Hexagonal In2SnN from first principles

This crystal was derived from Sc2SnN (P63/mmc; itself a constructed crystal) by replacing Sc by In.

r2SCAN: meta-GGA DFT (our DFT code), gave the structure
PBEsol: plane-wave DFT (our DFT code), relaxed for itself
PET-MAD-S 1.6: machine-learned potential, relaxed for itself
SG4: plane-wave DFT (VASP), relaxed for itself

Computing times, on virtual CPUs of a shared AMD EPYC server
Method | k-points | One run
r2SCAN (our DFT code) | 12×12×3 | 46 s on 1 CPU
r2SCAN (VASP) | 12×12×3 | not given
PBEsol (our DFT code) | 12×12×3 | 32 s on 1 CPU
SG4 (VASP) | 12×12×3 | not given
revTPSS (VASP) | 12×12×3 | not given
HSE06 (our DFT code) | 10×10×3 | 32 s on 6 CPUs
PET-MAD-S 1.6 | n/a | under 1 s on 1 CPU
One run is the wall time to compute the 8-atom cell from scratch, at fixed geometry with those k-points, plus any analysis of its bands, orbitals and charges, which differs between methods.

SG4 is a GGA for solids, built on the semiclassical atom's expansion to fourth order. The density of states is a broadened average over interpolated bands, and can be 20% or more from the value at the Fermi level itself.

The crystal is hexagonal (P63/mmc). Its primitive cell in JSON:
{"lattice_angstrom": [[3.3734, 0.0, 0.0], [-1.6867, 2.9214, 0.0], [0.0, 0.0, 16.3466]], "species": ["N", "N", "In", "In", "In", "In", "Sn", "Sn"], "fractional": [[0.0, 0.0, 0.0], [0.0, 0.0, 0.5], [0.3333, 0.6667, 0.5829], [0.6667, 0.3333, 0.4171], [0.6667, 0.3333, 0.0829], [0.3333, 0.6667, 0.9171], [0.3333, 0.6667, 0.25], [0.6667, 0.3333, 0.75]]}

At 0 K, PBEsol finds it unstable, with imaginary vibration at the zone centre (down to 172i cm⁻¹). In r2SCAN it is unstable against its elements.

Method | Formation energy (eV/atom) | Volume per atom (Å³) | Density of states at E_F (states/eV per atom)
r2SCAN | 0.250 | 20.14 | 0.46
PBEsol | 0.208 | 19.71 | 0.46
PET-MAD-S 1.6 | 0.209 | 19.81 | n/a
SG4 | 0.199 | 19.53 | 0.46

It has no band gap in r2SCAN. It has none in HSE06 either.